Relaxed structures: F-43m GaN(110) on F-43m BN(110)

2 cells of GaN(110) on 3 of BN(110), with [001] along [1-1-2]; the film is strained by −1.7% and −1.7% in the plane and +1.0% along its normal. The learned potential PET-MAD placed the film on the substrate, for up to three pairs of terminations. DFT then relaxed up to 6 Å on each side of the interface, with the rest of the substrate held and the rest of the film rigid, and the same atoms of each slab alone.

The strained slab of F-43m GaN(110) alone (24 Ga and 24 N atoms), relaxed in r2SCAN+rVV10:
48
Lattice="2.5531 3.6106 0 -5.1061 3.6106 0 0 0 30.72" pbc="T T F"
N 0.199 0.998 6.498
N -2.354 2.804 6.498
Ga -0.544 2.655 6.731
Ga -3.098 4.46 6.731
N 0.209 3.722 8.139
Ga 2.124 3.721 8.099
N -2.344 5.527 8.139
Ga -0.429 5.527 8.099
N 0.2 1.002 9.74
N -2.353 2.807 9.74
Ga -0.427 2.822 9.759
Ga -2.98 4.627 9.759
N 0.204 3.716 11.348
Ga 2.129 3.731 11.342
N -2.349 5.521 11.348
Ga -0.424 5.536 11.342
N 0.202 1.006 12.947
N -2.351 2.811 12.947
Ga -0.425 2.827 12.947
Ga -2.978 4.632 12.947
N 0.202 3.714 14.554
Ga 2.128 3.729 14.554
N -2.351 5.519 14.554
Ga -0.425 5.535 14.554
N 0.202 1.006 16.16
N -2.351 2.811 16.16
Ga -0.425 2.827 16.16
Ga -2.978 4.632 16.16
N 0.202 3.714 17.766
Ga 2.128 3.729 17.766
N -2.351 5.519 17.766
Ga -0.425 5.535 17.766
N 0.202 1.006 19.373
N -2.351 2.811 19.373
Ga -0.425 2.827 19.373
Ga -2.978 4.632 19.373
N 0.198 3.706 20.982
Ga 2.123 3.721 20.955
N -2.355 5.511 20.982
Ga -0.43 5.526 20.955
N 0.207 1.01 22.576
N -2.346 2.815 22.576
Ga -0.431 2.815 22.618
Ga -2.984 4.62 22.618
Ga 2.01 3.553 23.978
Ga -0.543 5.358 23.978
N 0.201 3.704 24.217
N -2.352 5.509 24.217
